Ta6RhPt5 (Immm)

The starting structure is a guess, made by putting other elements into another crystal's structure, and relaxing or resizing it with learned potentials.

Method
Our DFT code relaxed the cell in r2SCAN, with our DFT code's soft PAW datasets, plane waves to 500 eV, Gaussian smearing of 0.1 eV. That geometry also served for the hybrid HSE06 (our DFT code). A copy was also relaxed with PBEsol (our DFT code) and the machine-learned potential PET-OMat-S.

Computing times, on virtual CPUs of a shared AMD EPYC server
Method | k-points | One run
r2SCAN (our DFT code) | 8×8×8 | 1.8 min on 2 CPUs
r2SCAN (VASP) | 8×8×8 | not given
PBEsol (our DFT code) | 8×8×8 | 1.7 min on 1 CPU
r2SCAN+SOC (our DFT code) | 8×8×8 | 1.8 min on 8 CPUs
SCAN+rVV10 (VASP) | 8×8×8 | not given
HSE06 (our DFT code) | 8×8×8 | 3.4 min on 16 CPUs
HISS (our DFT code) | 8×8×8 | 90 s on 16 CPUs
PET-OMat-S | n/a | under 1 s on 1 CPU
One run is the wall time to compute the 12-atom cell from scratch, at fixed geometry with those k-points, plus any analysis of its bands, orbitals and charges, which differs between methods.

HSE06 tends to make a metal's bands too wide and its moments too large, so a GGA is often nearer to measurement. The density of states is a broadened average over interpolated bands, and can be 20% or more from the value at the Fermi level itself.

Structure
The crystal is orthorhombic, Immm (No. 71), with a = 3.969 Å, b = 8.138 Å, c = 11.907 Å. Its sites are Rh 2b (1/2, 0, 0); Ta 4g (0, 0.246, 0), 8l (0, 0.252, 0.3339); Pt 2c (0, 0, 1/2), 4i (0, 0, 0.1672), 4j (0, 1/2, 0.1658).

Stability
At 0 K, PBEsol finds no imaginary vibration at the zone centre.

Properties
Formation energy (eV/atom): r2SCAN gives −0.672, PBEsol gives −0.651, PET-OMat-S gives −0.629
Volume per atom (Å³): r2SCAN gives 16.02, PBEsol gives 15.78, PET-OMat-S gives 16.33
Bulk modulus (GPa): PBEsol gives 270, PET-OMat-S gives 232
Density of states within 0.4 eV of E_F (states/eV per atom): r2SCAN gives 0.54, HSE06 gives 0.43, PBEsol gives 0.58
Shear modulus (GPa): PBEsol gives 128, PET-OMat-S gives 113
Debye temperature from elasticity (K): PBEsol gives 344, PET-OMat-S gives 325
Highest phonon at Γ (cm⁻¹): PBEsol gives 208, PET-OMat-S gives 194

It has no band gap in r2SCAN, and the states at the Fermi level are mainly Ta d and Pt d. It has none in HSE06 or HISS either.